Relaxed structures from a DFT study of these cases:
- the reaction HfCp(NMe2)3 → Hf(C5H5)(NMe2)2* + NMe2* (with further changes of bonds; HfCp(NMe2)3 = (cyclopentadienyl)tris(dimethylamido)hafnium) on Cu2O(100) with 5.6 bridging OH per nm² (a model of copper's native oxide)
- the reaction O-H* + HfCp(NMe2)3 → O-Hf(C5H5)(NMe2)2* + HNMe2 (HfCp(NMe2)3 = (cyclopentadienyl)tris(dimethylamido)hafnium) on Cu2O(100) with 5.6 bridging OH per nm² (a model of copper's native oxide)
- (cyclopentadienyl)tris(dimethylamido)hafnium adsorbed on Cu2O(100) with 5.6 bridging OH per nm² (a model of copper's native oxide)

They can include metastable forms and reference structures, such as a clean host or a free molecule. Learned potentials proposed many of the starting structures, and made any amorphous part.

A slab (C11Cu64H39HfN3O40), relaxed in r2SCAN+rVV10 with the first 56 atoms held:
158
Lattice="11.9648 0 0 0 11.9648 0 0 0 32.5" pbc="T T F"
H 2.984 0.804 6.008
H 8.967 0.816 6.012
H 5.975 3.802 6.002
H 11.955 3.81 6.005
H 2.991 6.791 6.003
H 8.97 6.787 6
H -0.001 9.783 6.015
H 5.982 9.79 6.003
O 5.976 2.989 6.521
O 11.957 2.994 6.521
O 2.989 5.976 6.522
O 8.971 5.975 6.521
O 5.98 8.975 6.521
O 11.962 8.967 6.53
O 2.984 11.954 6.526
O 8.966 11.963 6.525
Cu 1.565 0.014 7.71
Cu 4.402 0.014 7.711
Cu 7.549 0.019 7.712
Cu 10.384 0.017 7.71
Cu 1.411 3.013 7.706
Cu 4.558 3.011 7.706
Cu 7.394 3.013 7.707
Cu 10.54 3.014 7.707
Cu 1.57 6.001 7.706
Cu 4.406 5.999 7.708
Cu 7.552 5.999 7.706
Cu 10.388 6.001 7.708
Cu 1.416 8.988 7.714
Cu 4.563 8.997 7.706
Cu 7.397 8.995 7.708
Cu 10.542 8.988 7.713
O 5.975 0.001 8.656
O 2.984 2.988 8.651
O 8.967 2.99 8.653
O 5.98 5.982 8.652
O 11.962 5.983 8.652
O 2.992 8.972 8.655
O 8.968 8.971 8.656
O 11.957 11.963 8.655
Cu 2.983 1.487 9.714
Cu 5.978 1.505 9.71
Cu 8.969 1.488 9.714
Cu 11.958 1.503 9.708
Cu 2.985 4.491 9.708
Cu 5.98 4.481 9.716
Cu 8.97 4.493 9.71
Cu 11.96 4.482 9.714
Cu 2.989 7.469 9.715
Cu 5.978 7.486 9.708
Cu 8.969 7.469 9.718
Cu 11.961 7.485 9.71
Cu 2.986 10.476 9.71
Cu 5.977 10.464 9.718
Cu 8.969 10.476 9.71
Cu 11.958 10.46 9.715
O 0.009 2.988 10.792
O 5.988 2.99 10.79
O 2.979 5.978 10.787
O 8.903 5.978 10.79
O 0.019 8.97 10.791
O 6.005 8.971 10.789
O 2.974 11.962 10.791
O 8.982 11.962 10.792
Cu 10.406 5.949 11.839
Cu 1.454 5.951 11.813
Cu 1.493 0.006 11.877
Cu 4.468 0.004 11.859
Cu 7.487 0.008 11.861
Cu 10.472 0.001 11.87
Cu 1.504 2.974 11.872
Cu 4.51 2.987 11.879
Cu 7.475 2.99 11.871
Cu 10.483 2.987 11.872
Cu 4.448 5.984 11.888
Cu 7.421 5.975 11.881
Cu 1.521 8.987 11.858
Cu 4.528 8.983 11.879
Cu 7.501 8.97 11.86
Cu 10.491 8.96 11.861
O 0 0.01 12.948
O 5.975 0.018 12.908
O 3.013 2.97 12.939
O 8.978 2.992 12.932
O 11.917 5.911 12.871
O 3.025 9.017 12.927
O 8.999 8.965 12.931
O 5.933 5.984 12.964
Cu 2.81 7.444 13.842
Cu 11.921 7.505 13.788
Cu 6.09 7.588 13.849
Cu 2.971 1.419 13.913
Cu 9.005 1.418 13.876
Cu 6.001 1.571 13.883
Cu 11.963 1.577 13.904
Cu 5.997 4.391 13.88
Cu 11.948 4.355 13.858
Cu 2.832 4.543 13.865
Cu 8.939 4.56 13.889
Cu 8.965 7.388 13.879
Cu 0.04 10.391 13.874
Cu 6.081 10.422 13.861
Cu 9.021 10.546 13.868
Cu 2.951 10.577 13.889
O 2.513 6 14.921
O 11.89 8.923 14.977
O 6.164 9.008 15.048
O 2.864 0.009 15.1
O 5.981 2.976 15.079
O 11.931 2.981 15.109
O 8.869 5.977 15.078
O 9.009 11.961 15.061
H 7.033 9.018 15.47
H 9.84 0.004 15.553
H 0.805 2.987 15.588
H 6.802 2.978 15.587
H 9.656 5.968 15.637
H 0.651 8.794 15.604
H 3.628 11.954 15.691
H 2.973 6.044 15.8
H 5.255 5.587 16.004
H 11.678 6.1 16.064
H 4.113 9.266 16.3
H 5.227 7.269 16.543
H 3.651 4.006 16.813
C 5.08 6.243 16.873
H 1.671 10.22 16.907
H 0.962 5.283 16.973
H 10.728 8.192 16.967
C 0.116 5.964 17.085
C 3.688 9.363 17.291
N 3.743 6.04 17.417
H 5.857 5.995 17.612
C 2.401 9.85 17.614
C 3.574 4.618 17.725
H 11.315 5.461 17.695
N 0.516 7.233 17.663
C 11.316 8.07 17.886
H 2.61 4.424 18.198
H 11.608 9.064 18.228
Hf 2.438 7.39 18.34
H 4.357 4.269 18.413
C 4.343 9.028 18.504
H 5.339 8.621 18.591
H 10.657 7.631 18.651
C 2.252 9.798 19.02
C 3.457 9.296 19.572
H 1.378 10.096 19.582
N 2.196 6.407 20.105
H 0.107 6.334 20.202
H 4.284 6.306 20.339
H 3.656 9.141 20.622
C 0.977 6.111 20.821
C 3.366 6.095 20.898
H 0.93 5.049 21.106
H 3.39 5.031 21.175
H 0.892 6.694 21.752
H 3.402 6.677 21.833

A slab (C11Cu64H39HfN3O40), relaxed in r2SCAN+rVV10 with the first 56 atoms held:
158
Lattice="11.9648 0 0 0 11.9648 0 0 0 32.5" pbc="T T F"
H 2.984 0.804 6.008
H 8.967 0.816 6.012
H 5.975 3.802 6.002
H 11.955 3.81 6.005
H 2.991 6.791 6.003
H 8.97 6.787 6
H -0.001 9.783 6.015
H 5.982 9.79 6.003
O 5.976 2.989 6.521
O 11.957 2.994 6.521
O 2.989 5.976 6.522
O 8.971 5.975 6.521
O 5.98 8.975 6.521
O 11.962 8.967 6.53
O 2.984 11.954 6.526
O 8.966 11.963 6.525
Cu 1.565 0.014 7.71
Cu 4.402 0.014 7.711
Cu 7.549 0.019 7.712
Cu 10.384 0.017 7.71
Cu 1.411 3.013 7.706
Cu 4.558 3.011 7.706
Cu 7.394 3.013 7.707
Cu 10.54 3.014 7.707
Cu 1.57 6.001 7.706
Cu 4.406 5.999 7.708
Cu 7.552 5.999 7.706
Cu 10.388 6.001 7.708
Cu 1.416 8.988 7.714
Cu 4.563 8.997 7.706
Cu 7.397 8.995 7.708
Cu 10.542 8.988 7.713
O 5.975 0.001 8.656
O 2.984 2.988 8.651
O 8.967 2.99 8.653
O 5.98 5.982 8.652
O 11.962 5.983 8.652
O 2.992 8.972 8.655
O 8.968 8.971 8.656
O 11.957 11.963 8.655
Cu 2.983 1.487 9.714
Cu 5.978 1.505 9.71
Cu 8.969 1.488 9.714
Cu 11.958 1.503 9.708
Cu 2.985 4.491 9.708
Cu 5.98 4.481 9.716
Cu 8.97 4.493 9.71
Cu 11.96 4.482 9.714
Cu 2.989 7.469 9.715
Cu 5.978 7.486 9.708
Cu 8.969 7.469 9.718
Cu 11.961 7.485 9.71
Cu 2.986 10.476 9.71
Cu 5.977 10.464 9.718
Cu 8.969 10.476 9.71
Cu 11.958 10.46 9.715
O 0.015 2.99 10.789
O 6.016 2.99 10.791
O 2.975 5.975 10.786
O 8.888 5.978 10.791
O 6.027 8.97 10.787
O 11.945 8.973 10.791
O 2.99 11.96 10.792
O 8.973 11.962 10.793
Cu 1.522 2.958 11.849
Cu 1.44 5.989 11.802
Cu 10.389 5.998 11.842
Cu 1.497 8.982 11.833
Cu 4.533 8.96 11.846
Cu 1.501 0.005 11.873
Cu 10.466 0.019 11.866
Cu 4.532 2.959 11.87
Cu 7.503 2.998 11.875
Cu 10.494 3.009 11.872
Cu 4.442 5.962 11.893
Cu 7.417 5.973 11.897
Cu 7.497 8.965 11.89
Cu 10.469 8.972 11.888
Cu 4.489 11.954 11.86
Cu 7.49 11.959 11.878
O 11.963 0.04 12.935
O 3.028 2.903 12.915
O 9.001 3.016 12.945
O 11.904 6.033 12.867
O 3.018 8.961 12.873
O 5.986 11.954 12.933
O 5.926 5.964 12.977
O 8.983 8.964 12.973
Cu 2.838 4.488 13.816
Cu 11.961 4.462 13.82
Cu 2.822 7.382 13.787
Cu 0.017 7.605 13.825
Cu 3.01 1.319 13.853
Cu 9.027 1.437 13.88
Cu 0.067 1.61 13.887
Cu 6.075 1.556 13.887
Cu 6.042 4.39 13.911
Cu 8.993 4.578 13.915
Cu 8.97 7.397 13.931
Cu 5.985 7.543 13.908
Cu 0.019 10.422 13.862
Cu 6.009 10.383 13.885
Cu 3.03 10.501 13.861
Cu 9.022 10.552 13.893
O 2.493 5.94 14.869
O 0.032 3.058 15.024
O 9.033 0.017 15.067
O 6.121 2.963 15.087
O 8.897 5.982 15.116
O 0.072 9.004 15.051
O 5.981 8.973 15.082
O 3.002 11.883 15.079
H 0.954 9.023 15.446
H 6.982 2.972 15.526
H 9.868 0.015 15.553
H 0.825 3.153 15.58
H 6.801 8.966 15.592
H 3.833 11.891 15.572
H 9.651 5.991 15.72
H 2.895 6.004 15.774
H 3.461 2.439 15.911
H 3.564 8.23 16.3
H 11.936 6.792 16.46
H 1.433 1.333 16.658
H 5.202 6.441 16.664
H 4.059 3.847 16.757
H 11.183 4.238 16.815
C 3.489 2.925 16.9
H 1.923 8.054 16.959
C 2.98 7.895 17.171
N 2.148 3.186 17.404
C 11.864 6.274 17.41
N 3.237 6.493 17.476
C 1.414 1.943 17.572
H 4.066 2.271 17.571
C 11.458 4.932 17.597
C 4.681 6.308 17.625
H 0.373 2.138 17.832
H 4.919 5.316 18.011
H 3.262 8.546 18.013
Hf 1.955 5.035 18.268
H 5.099 7.044 18.327
H 1.856 1.323 18.368
C 0.222 6.816 18.681
H 0.565 7.821 18.875
C 11.546 4.64 18.979
H 11.32 3.693 19.446
C 0.029 5.806 19.65
H 3.03 2.56 19.912
N 3.003 4.653 19.969
H 3.136 6.715 20.361
C 3.278 3.378 20.59
H 0.198 5.901 20.712
C 3.344 5.755 20.844
H 4.341 3.287 20.856
H 4.413 5.743 21.102
H 2.702 3.238 21.518
H 2.779 5.725 21.789

A slab (C11Cu64H39HfN3O40), relaxed in r2SCAN+rVV10 with the first 56 atoms held:
158
Lattice="11.9648 0 0 0 11.9648 0 0 0 32.5" pbc="T T F"
H 2.984 0.804 6.008
H 8.967 0.816 6.012
H 5.975 3.802 6.002
H 11.955 3.81 6.005
H 2.991 6.791 6.003
H 8.97 6.787 6
H -0.001 9.783 6.015
H 5.982 9.79 6.003
O 5.976 2.989 6.521
O 11.957 2.994 6.521
O 2.989 5.976 6.522
O 8.971 5.975 6.521
O 5.98 8.975 6.521
O 11.962 8.967 6.53
O 2.984 11.954 6.526
O 8.966 11.963 6.525
Cu 1.565 0.014 7.71
Cu 4.402 0.014 7.711
Cu 7.549 0.019 7.712
Cu 10.384 0.017 7.71
Cu 1.411 3.013 7.706
Cu 4.558 3.011 7.706
Cu 7.394 3.013 7.707
Cu 10.54 3.014 7.707
Cu 1.57 6.001 7.706
Cu 4.406 5.999 7.708
Cu 7.552 5.999 7.706
Cu 10.388 6.001 7.708
Cu 1.416 8.988 7.714
Cu 4.563 8.997 7.706
Cu 7.397 8.995 7.708
Cu 10.542 8.988 7.713
O 5.975 0.001 8.656
O 2.984 2.988 8.651
O 8.967 2.99 8.653
O 5.98 5.982 8.652
O 11.962 5.983 8.652
O 2.992 8.972 8.655
O 8.968 8.971 8.656
O 11.957 11.963 8.655
Cu 2.983 1.487 9.714
Cu 5.978 1.505 9.71
Cu 8.969 1.488 9.714
Cu 11.958 1.503 9.708
Cu 2.985 4.491 9.708
Cu 5.98 4.481 9.716
Cu 8.97 4.493 9.71
Cu 11.96 4.482 9.714
Cu 2.989 7.469 9.715
Cu 5.978 7.486 9.708
Cu 8.969 7.469 9.718
Cu 11.961 7.485 9.71
Cu 2.986 10.476 9.71
Cu 5.977 10.464 9.718
Cu 8.969 10.476 9.71
Cu 11.958 10.46 9.715
O 5.952 2.991 10.792
O 11.956 2.989 10.791
O 2.994 5.978 10.787
O 8.988 5.977 10.798
O 5.97 8.971 10.786
O 11.937 8.969 10.791
O 2.98 11.962 10.787
O 8.999 11.963 10.791
Cu 7.468 8.961 11.847
Cu 4.478 0.014 11.852
Cu 7.498 0.017 11.851
Cu 1.469 2.978 11.887
Cu 4.465 2.976 11.877
Cu 7.449 3.001 11.86
Cu 10.454 2.993 11.854
Cu 1.512 5.972 11.867
Cu 4.488 5.973 11.858
Cu 7.491 5.967 11.87
Cu 10.487 5.968 11.872
Cu 1.455 8.99 11.872
Cu 4.479 8.997 11.858
Cu 10.437 8.956 11.852
Cu 1.511 11.956 11.886
Cu 10.488 11.955 11.875
O 5.987 0.038 12.899
O 2.968 2.958 12.949
O 8.953 3.006 12.917
O 0.028 5.957 12.942
O 5.984 5.962 12.925
O 2.97 9.039 12.905
O 8.95 8.952 12.93
O 0.021 11.941 12.954
Cu 11.83 4.363 13.847
Cu 3.1 4.558 13.845
Cu 6.055 7.554 13.84
Cu 6.07 10.428 13.836
Cu 8.938 10.55 13.85
Cu 3.05 1.38 13.886
Cu 8.941 1.427 13.859
Cu 11.83 1.549 13.884
Cu 5.996 1.587 13.883
Cu 5.971 4.389 13.882
Cu 8.959 4.565 13.894
Cu 8.951 7.372 13.883
Cu 3.05 7.482 13.853
Cu 11.767 7.538 13.854
Cu 11.782 10.383 13.899
Cu 3.051 10.564 13.909
O 2.986 6.023 14.946
O 8.883 0.006 15.043
O 6.129 8.998 15.001
O 11.467 8.952 15.013
O 5.976 2.982 15.097
O 11.65 2.966 15.056
O 8.904 5.969 15.097
O 3.061 11.956 15.115
H 6.979 8.993 15.46
H 9.689 0.003 15.574
H 6.813 2.992 15.578
H 9.706 5.981 15.636
H 3.901 11.962 15.591
H 0.425 2.95 15.676
H 3.502 6.088 15.776
H 0.079 8.896 15.784
H 0.68 5.505 15.972
H 2.195 3.728 16.148
H 5.785 6.06 16.229
H 3.538 2.616 16.357
H 1.728 7.866 16.594
H 4.599 8.239 16.607
C 2.615 2.985 16.835
H 1.93 2.121 16.905
C 0.625 5.97 16.948
H 5.261 4.638 17.153
C 5.432 5.713 17.217
C 1.166 7.238 17.273
N 4.215 6.406 17.622
C 4.428 7.849 17.618
H 6.253 5.9 17.924
N 2.89 3.574 18.128
C 0.049 5.426 18.119
H 3.576 8.376 18.054
H 11.527 4.464 18.197
H 5.313 8.111 18.216
Hf 2.591 5.544 18.536
H 4.42 2.193 18.581
C 0.916 7.483 18.643
C 3.487 2.588 19.009
H 2.816 1.729 19.163
C 0.234 6.359 19.168
H 1.213 8.358 19.203
H 3.717 3.028 19.979
H 11.872 6.242 20.19
H 4.961 6.675 20.237
N 3.169 5.617 20.481
C 4.336 6.271 21.034
H 1.488 4.51 21.099
C 2.333 5.059 21.523
H 4.945 5.567 21.621
H 4.06 7.097 21.707
H 2.898 4.349 22.146
H 1.93 5.834 22.195

A slab (C11Cu64H39HfN3O40), relaxed in r2SCAN+rVV10 with the first 56 atoms held:
158
Lattice="11.9648 0 0 0 11.9648 0 0 0 32.5" pbc="T T F"
H 2.984 0.804 6.008
H 8.967 0.816 6.012
H 5.975 3.802 6.002
H 11.955 3.81 6.005
H 2.991 6.791 6.003
H 8.97 6.787 6
H -0.001 9.783 6.015
H 5.982 9.79 6.003
O 5.976 2.989 6.521
O 11.957 2.994 6.521
O 2.989 5.976 6.522
O 8.971 5.975 6.521
O 5.98 8.975 6.521
O 11.962 8.967 6.53
O 2.984 11.954 6.526
O 8.966 11.963 6.525
Cu 1.565 0.014 7.71
Cu 4.402 0.014 7.711
Cu 7.549 0.019 7.712
Cu 10.384 0.017 7.71
Cu 1.411 3.013 7.706
Cu 4.558 3.011 7.706
Cu 7.394 3.013 7.707
Cu 10.54 3.014 7.707
Cu 1.57 6.001 7.706
Cu 4.406 5.999 7.708
Cu 7.552 5.999 7.706
Cu 10.388 6.001 7.708
Cu 1.416 8.988 7.714
Cu 4.563 8.997 7.706
Cu 7.397 8.995 7.708
Cu 10.542 8.988 7.713
O 5.975 0.001 8.656
O 2.984 2.988 8.651
O 8.967 2.99 8.653
O 5.98 5.982 8.652
O 11.962 5.983 8.652
O 2.992 8.972 8.655
O 8.968 8.971 8.656
O 11.957 11.963 8.655
Cu 2.983 1.487 9.714
Cu 5.978 1.505 9.71
Cu 8.969 1.488 9.714
Cu 11.958 1.503 9.708
Cu 2.985 4.491 9.708
Cu 5.98 4.481 9.716
Cu 8.97 4.493 9.71
Cu 11.96 4.482 9.714
Cu 2.989 7.469 9.715
Cu 5.978 7.486 9.708
Cu 8.969 7.469 9.718
Cu 11.961 7.485 9.71
Cu 2.986 10.476 9.71
Cu 5.977 10.464 9.718
Cu 8.969 10.476 9.71
Cu 11.958 10.46 9.715
O 5.968 2.992 10.789
O 11.878 2.989 10.787
O 3.005 5.976 10.79
O 9.006 5.977 10.792
O 0 8.97 10.794
O 5.984 8.972 10.791
O 2.969 11.959 10.791
O 9.019 11.963 10.787
Cu 7.523 0.004 11.846
Cu 1.413 2.964 11.839
Cu 4.431 2.973 11.803
Cu 4.513 6.001 11.849
Cu 4.487 11.947 11.831
Cu 7.435 3 11.895
Cu 10.41 2.989 11.895
Cu 1.519 5.953 11.872
Cu 7.522 6.001 11.871
Cu 10.493 5.965 11.875
Cu 1.493 8.942 11.867
Cu 4.494 8.957 11.871
Cu 7.482 8.974 11.86
Cu 10.482 8.969 11.88
Cu 1.494 11.953 11.889
Cu 10.488 11.959 11.892
O 6.007 0.003 12.872
O 2.928 2.929 12.865
O 0.026 5.946 12.945
O 6.019 6.054 12.915
O 2.992 8.922 12.934
O 8.978 8.975 12.934
O 8.921 2.997 12.977
O 0.008 11.957 12.975
Cu 3.006 1.358 13.824
Cu 5.815 1.58 13.791
Cu 2.988 4.499 13.819
Cu 5.828 4.471 13.819
Cu 5.997 7.641 13.848
Cu 8.973 1.419 13.91
Cu 11.961 1.561 13.93
Cu 0.016 4.383 13.914
Cu 9.03 4.572 13.911
Cu 3.062 7.352 13.887
Cu 9.06 7.408 13.887
Cu 0.052 7.524 13.882
Cu 0.053 10.371 13.897
Cu 6.021 10.428 13.858
Cu 3.011 10.505 13.861
Cu 8.995 10.546 13.886
O 5.485 3.019 14.873
O 3.024 5.902 15.023
O 3.062 11.923 15.049
O 11.885 2.978 15.112
O 9.101 6 15.085
O 0.063 8.941 15.071
O 5.989 9.043 15.073
O 8.965 11.954 15.085
H 3.944 11.906 15.445
H 9.959 5.994 15.53
H 3.813 5.807 15.584
H 0.897 8.937 15.557
H 6.819 9.033 15.568
H 9.783 11.961 15.597
H 0.672 2.971 15.719
H 5.881 2.96 15.781
H 6.433 6.533 15.903
H 6.562 0.736 16.326
H 2.961 2.194 16.448
H 8.189 2.532 16.686
H 7.033 5.123 16.745
H 4.405 7.635 16.656
H 2.197 4.742 16.821
C 6.463 6.044 16.891
H 4.913 0.913 16.965
C 5.967 1.077 17.187
C 2.882 2.703 17.402
N 5.125 5.784 17.4
N 6.217 2.482 17.484
C 7.66 2.672 17.642
C 2.471 4.042 17.599
H 7.043 6.698 17.562
C 4.391 7.027 17.571
H 3.351 6.832 17.837
H 6.241 0.434 18.037
H 7.892 3.668 18.02
Hf 4.932 3.939 18.274
H 8.074 1.944 18.355
H 4.837 7.647 18.364
C 3.204 2.152 18.669
H 3.548 1.146 18.856
C 2.557 4.323 18.983
H 2.328 5.267 19.457
C 3.006 3.154 19.646
H 6.018 6.42 19.913
N 5.973 4.327 19.977
H 6.094 2.265 20.377
C 6.258 5.602 20.594
H 3.172 3.05 20.708
C 6.302 3.226 20.858
H 7.321 5.686 20.863
H 7.369 3.233 21.126
H 5.68 5.75 21.52
H 5.73 3.261 21.799

A slab (C11Cu64H39HfN3O40), relaxed in r2SCAN+rVV10 with the first 56 atoms held:
158
Lattice="11.9648 0 0 0 11.9648 0 0 0 32.5" pbc="T T F"
H 2.984 0.804 6.008
H 8.967 0.816 6.012
H 5.975 3.802 6.002
H 11.955 3.81 6.005
H 2.991 6.791 6.003
H 8.97 6.787 6
H -0.001 9.783 6.015
H 5.982 9.79 6.003
O 5.976 2.989 6.521
O 11.957 2.994 6.521
O 2.989 5.976 6.522
O 8.971 5.975 6.521
O 5.98 8.975 6.521
O 11.962 8.967 6.53
O 2.984 11.954 6.526
O 8.966 11.963 6.525
Cu 1.565 0.014 7.71
Cu 4.402 0.014 7.711
Cu 7.549 0.019 7.712
Cu 10.384 0.017 7.71
Cu 1.411 3.013 7.706
Cu 4.558 3.011 7.706
Cu 7.394 3.013 7.707
Cu 10.54 3.014 7.707
Cu 1.57 6.001 7.706
Cu 4.406 5.999 7.708
Cu 7.552 5.999 7.706
Cu 10.388 6.001 7.708
Cu 1.416 8.988 7.714
Cu 4.563 8.997 7.706
Cu 7.397 8.995 7.708
Cu 10.542 8.988 7.713
O 5.975 0.001 8.656
O 2.984 2.988 8.651
O 8.967 2.99 8.653
O 5.98 5.982 8.652
O 11.962 5.983 8.652
O 2.992 8.972 8.655
O 8.968 8.971 8.656
O 11.957 11.963 8.655
Cu 2.983 1.487 9.714
Cu 5.978 1.505 9.71
Cu 8.969 1.488 9.714
Cu 11.958 1.503 9.708
Cu 2.985 4.491 9.708
Cu 5.98 4.481 9.716
Cu 8.97 4.493 9.71
Cu 11.96 4.482 9.714
Cu 2.989 7.469 9.715
Cu 5.978 7.486 9.708
Cu 8.969 7.469 9.718
Cu 11.961 7.485 9.71
Cu 2.986 10.476 9.71
Cu 5.977 10.464 9.718
Cu 8.969 10.476 9.71
Cu 11.958 10.46 9.715
O 9.017 0 10.795
O 0.019 2.992 10.786
O 6.023 2.989 10.793
O 3.012 5.973 10.792
O 8.992 5.977 10.789
O 5.869 8.97 10.787
O 11.939 8.975 10.792
O 2.96 11.957 10.786
Cu 10.497 5.991 11.846
Cu 7.381 8.984 11.824
Cu 10.395 9.014 11.799
Cu 4.467 11.941 11.834
Cu 7.501 11.953 11.839
Cu 1.495 0.022 11.892
Cu 10.498 0.071 11.896
Cu 1.519 3.005 11.853
Cu 4.529 2.968 11.865
Cu 7.531 2.992 11.856
Cu 10.519 3.018 11.892
Cu 4.51 5.938 11.865
Cu 1.526 6.001 11.875
Cu 7.504 5.977 11.862
Cu 1.425 8.887 11.919
Cu 4.393 8.888 11.893
O 3.021 2.96 12.914
O 9.02 3.019 12.949
O 6.013 5.948 12.933
O 0.022 6.073 12.921
O 8.889 9.024 12.861
O 5.978 11.925 12.875
O 0.028 0.122 12.986
O 2.912 8.754 12.992
Cu 11.581 7.694 13.75
Cu 3.049 1.341 13.8
Cu 6.086 1.518 13.837
Cu 6.136 4.345 13.832
Cu 0.087 4.459 13.815
Cu 8.902 7.449 13.826
Cu 3.035 10.368 13.848
Cu 8.897 10.589 13.837
Cu 8.966 1.437 13.88
Cu 3.218 4.499 13.896
Cu 9.008 4.6 13.888
Cu 3.259 7.197 13.921
Cu 6.029 7.541 13.862
Cu 5.981 10.367 13.851
Cu 11.719 10.517 13.885
Cu 0.198 1.67 13.969
O 3.074 11.842 14.947
O 6.191 2.927 15.03
O 8.911 6.044 15.04
O 11.275 9.094 14.955
O 8.864 0.02 15.061
O 0.209 3.129 15.085
H 1.164 6.463 15.068
O 5.959 8.961 15.055
O 3.461 5.815 15.203
H 4.402 5.855 15.426
H 7.053 2.902 15.466
H 3.898 11.842 15.451
H 9.706 6.117 15.585
H 6.762 8.977 15.591
H 9.665 11.944 15.599
H 0.997 3.294 15.656
H 11.876 8.969 15.704
C 0.936 6.717 16.092
H 4.065 3.383 16.195
H 3.047 1.948 16.251
H 6.14 6.528 16.47
H 2.252 8.486 16.474
H 5.554 4.849 16.61
H 11.497 5.094 16.661
C 3.365 2.832 16.826
C 1.525 7.771 16.841
C 0.065 5.996 16.935
N 2.216 3.639 17.2
C 5.711 5.779 17.165
H 0.981 1.94 17.465
H 3.928 2.454 17.698
Hf 2.522 5.655 17.716
N 4.505 6.232 17.816
H 6.503 5.565 17.9
C 1.299 2.842 18.007
C 0.132 6.578 18.216
C 1.025 7.676 18.162
H 5.216 8.195 18.172
H 0.403 3.413 18.257
C 4.813 7.327 18.718
H 1.76 2.514 18.951
H 1.284 8.327 18.984
H 11.57 6.229 19.091
H 3.921 7.656 19.256
H 3.947 3.96 19.372
H 5.563 7.035 19.469
N 2.428 5.388 19.751
C 3.453 4.462 20.209
H 1.044 6.718 20.621
H 4.235 4.977 20.788
H 3.026 3.682 20.855
C 1.769 5.957 20.9
H 1.242 5.19 21.49
H 2.496 6.429 21.581
